Relaxed structures from a DFT study of SiH3OH adsorbed on W(110)

They can include metastable forms and reference structures, such as a clean host or a free molecule. Learned potentials proposed many of the starting structures, and made any amorphous part.

A slab (H4OSiW64), relaxed in rev-vdW-DF2 with the first 32 atoms held:
70
Lattice="10.9878 0 0 -3.6626 10.3594 0 0 0 25" pbc="T T F"
W 0 0 6
W 2.747 0 6
W 5.494 0 6
W 8.241 0 6
W -0.916 2.59 6
W 1.831 2.59 6
W 4.578 2.59 6
W 7.325 2.59 6
W -1.831 5.18 6
W 0.916 5.18 6
W 3.663 5.18 6
W 6.41 5.18 6
W -2.747 7.769 6
W 0 7.769 6
W 2.747 7.769 6
W 5.494 7.769 6
W 0.916 1.295 8.243
W 3.663 1.295 8.243
W 6.41 1.295 8.243
W 9.156 1.295 8.243
W 0 3.885 8.243
W 2.747 3.885 8.243
W 5.494 3.885 8.243
W 8.241 3.885 8.243
W -0.916 6.475 8.243
W 1.831 6.475 8.243
W 4.578 6.475 8.243
W 7.325 6.475 8.243
W -1.831 9.064 8.243
W 0.916 9.064 8.243
W 3.663 9.064 8.243
W 6.41 9.064 8.243
W 2.748 0 10.497
W 8.238 0.002 10.485
W 10.983 0.007 10.495
W 1.823 2.592 10.495
W 4.572 2.569 10.47
W 7.318 2.594 10.496
W 10.066 2.594 10.492
W 0.913 5.182 10.485
W 3.666 5.166 10.491
W 6.401 5.186 10.477
W 9.149 5.184 10.497
W -2.73 7.782 10.47
W 0.007 7.767 10.487
W 2.76 7.761 10.495
W 5.508 7.771 10.491
W 1.836 10.354 10.487
W 3.659 1.288 12.646
W 2.721 3.88 12.64
W -1.826 9.07 12.647
W 6.405 9.091 12.64
W 0.912 1.297 12.665
W 6.421 1.273 12.66
W 9.151 1.31 12.665
W 5.488 3.845 12.701
W -0.015 3.885 12.665
W 8.256 3.876 12.674
W -0.891 6.472 12.66
W 1.815 6.472 12.668
W 4.518 6.517 12.725
W 7.362 6.495 12.704
W 0.92 9.061 12.656
W 3.66 9.081 12.668
H 5.266 3.879 14.511
H 7.228 6.715 14.505
Si 6.027 5.436 14.564
H 4.606 6.458 14.567
O 6.18 5.242 16.195
H 6.657 5.937 16.675

A slab (H4OSiW64), relaxed in rev-vdW-DF2 with the first 32 atoms held:
70
Lattice="10.9878 0 0 -3.6626 10.3594 0 0 0 25" pbc="T T F"
W 0 0 6
W 2.747 0 6
W 5.494 0 6
W 8.241 0 6
W -0.916 2.59 6
W 1.831 2.59 6
W 4.578 2.59 6
W 7.325 2.59 6
W -1.831 5.18 6
W 0.916 5.18 6
W 3.663 5.18 6
W 6.41 5.18 6
W -2.747 7.769 6
W 0 7.769 6
W 2.747 7.769 6
W 5.494 7.769 6
W 0.916 1.295 8.243
W 3.663 1.295 8.243
W 6.41 1.295 8.243
W 9.156 1.295 8.243
W 0 3.885 8.243
W 2.747 3.885 8.243
W 5.494 3.885 8.243
W 8.241 3.885 8.243
W -0.916 6.475 8.243
W 1.831 6.475 8.243
W 4.578 6.475 8.243
W 7.325 6.475 8.243
W -1.831 9.064 8.243
W 0.916 9.064 8.243
W 3.663 9.064 8.243
W 6.41 9.064 8.243
W 0.001 0 10.497
W 5.491 0.002 10.485
W 8.236 0.007 10.495
W 1.825 2.569 10.47
W 4.571 2.594 10.496
W 7.32 2.594 10.492
W 10.064 2.592 10.495
W 0.919 5.166 10.491
W 3.654 5.186 10.477
W 6.403 5.184 10.497
W 9.154 5.182 10.485
W -2.74 7.767 10.487
W 0.013 7.761 10.495
W 2.761 7.771 10.491
W 5.511 7.782 10.47
W -0.911 10.354 10.487
W 0.912 1.288 12.646
W -0.026 3.88 12.64
W 3.658 9.091 12.64
W 6.415 9.07 12.647
W 3.674 1.273 12.66
W 6.405 1.31 12.665
W 9.153 1.297 12.665
W 2.741 3.845 12.701
W 5.509 3.876 12.673
W 8.226 3.885 12.665
W -0.932 6.472 12.668
W 1.771 6.517 12.725
W 4.614 6.494 12.705
W 7.349 6.472 12.66
W -1.827 9.061 12.656
W 0.913 9.081 12.668
H 2.517 3.879 14.511
H 4.481 6.712 14.506
Si 3.28 5.435 14.564
H 1.859 6.457 14.568
O 3.434 5.241 16.196
H 3.911 5.936 16.676

A slab (H4OSiW64), relaxed in rev-vdW-DF2 with the first 32 atoms held:
70
Lattice="10.9878 0 0 -3.6626 10.3594 0 0 0 25" pbc="T T F"
W 0 0 6
W 2.747 0 6
W 5.494 0 6
W 8.241 0 6
W -0.916 2.59 6
W 1.831 2.59 6
W 4.578 2.59 6
W 7.325 2.59 6
W -1.831 5.18 6
W 0.916 5.18 6
W 3.663 5.18 6
W 6.41 5.18 6
W -2.747 7.769 6
W 0 7.769 6
W 2.747 7.769 6
W 5.494 7.769 6
W 0.916 1.295 8.243
W 3.663 1.295 8.243
W 6.41 1.295 8.243
W 9.156 1.295 8.243
W 0 3.885 8.243
W 2.747 3.885 8.243
W 5.494 3.885 8.243
W 8.241 3.885 8.243
W -0.916 6.475 8.243
W 1.831 6.475 8.243
W 4.578 6.475 8.243
W 7.325 6.475 8.243
W -1.831 9.064 8.243
W 0.916 9.064 8.243
W 3.663 9.064 8.243
W 6.41 9.064 8.243
W 2.741 0.003 10.491
W 5.488 0.002 10.491
W 10.982 0.004 10.493
W 1.825 2.594 10.494
W 4.577 2.589 10.483
W 7.333 2.587 10.501
W 10.064 2.595 10.479
W -1.825 5.174 10.501
W 0.93 5.192 10.468
W 3.669 5.178 10.486
W 6.422 5.171 10.491
W -2.747 7.771 10.484
W -0.005 7.774 10.493
W 2.748 7.769 10.496
W 5.498 7.764 10.486
W 4.57 10.341 10.469
W 6.385 1.288 12.646
W -0.916 6.5 12.644
W 1.837 6.476 12.643
W 3.662 9.06 12.644
W 0.939 1.283 12.675
W 3.656 1.294 12.668
W 9.157 1.264 12.703
W 0.023 3.895 12.705
W 2.762 3.877 12.657
W 5.476 3.874 12.655
W 8.174 3.93 12.742
W 4.583 6.469 12.654
W 7.325 6.493 12.654
W -1.831 9.074 12.666
W 0.913 9.069 12.661
W 6.423 9.055 12.655
H 8.922 1.297 14.514
H -0.124 4.168 14.503
Si 9.909 2.723 14.67
O 8.504 3.754 14.982
H 7.735 3.307 15.385
H -0.561 2.352 16.018

A slab (H4OSiW64), relaxed in rev-vdW-DF2 with the first 32 atoms held:
70
Lattice="10.9878 0 0 -3.6626 10.3594 0 0 0 25" pbc="T T F"
W 0 0 6
W 2.747 0 6
W 5.494 0 6
W 8.241 0 6
W -0.916 2.59 6
W 1.831 2.59 6
W 4.578 2.59 6
W 7.325 2.59 6
W -1.831 5.18 6
W 0.916 5.18 6
W 3.663 5.18 6
W 6.41 5.18 6
W -2.747 7.769 6
W 0 7.769 6
W 2.747 7.769 6
W 5.494 7.769 6
W 0.916 1.295 8.243
W 3.663 1.295 8.243
W 6.41 1.295 8.243
W 9.156 1.295 8.243
W 0 3.885 8.243
W 2.747 3.885 8.243
W 5.494 3.885 8.243
W 8.241 3.885 8.243
W -0.916 6.475 8.243
W 1.831 6.475 8.243
W 4.578 6.475 8.243
W 7.325 6.475 8.243
W -1.831 9.064 8.243
W 0.916 9.064 8.243
W 3.663 9.064 8.243
W 6.41 9.064 8.243
W 2.752 0.02 10.468
W 8.239 -0.001 10.487
W -0.913 2.589 10.484
W 1.826 2.598 10.482
W 4.58 2.593 10.492
W 7.323 2.587 10.49
W 0.908 5.184 10.489
W 3.661 5.18 10.49
W 6.399 5.174 10.483
W 9.144 5.179 10.486
W -2.738 7.755 10.501
W -0.002 7.787 10.489
W 2.748 7.769 10.484
W 5.505 7.764 10.495
W -3.653 10.356 10.497
W 1.835 10.357 10.491
W 3.661 1.28 12.645
W 8.226 3.873 12.635
W 4.568 6.474 12.648
W 0.905 1.312 12.673
W 6.402 1.292 12.668
W 9.133 1.308 12.656
W -0.004 3.866 12.662
W 2.732 3.873 12.653
W 5.481 3.875 12.657
W -0.86 6.435 12.699
W 1.855 6.475 12.656
W 7.302 6.46 12.726
W -1.827 9.074 12.728
W 0.925 9.068 12.657
W 3.667 9.07 12.662
W 6.379 9.09 12.66
H -3.073 10.02 13.793
H -0.892 6.284 14.564
Si -1.858 7.631 14.768
O 7.56 6.833 14.923
H 7.463 6.071 15.525
H -1.451 7.843 16.195
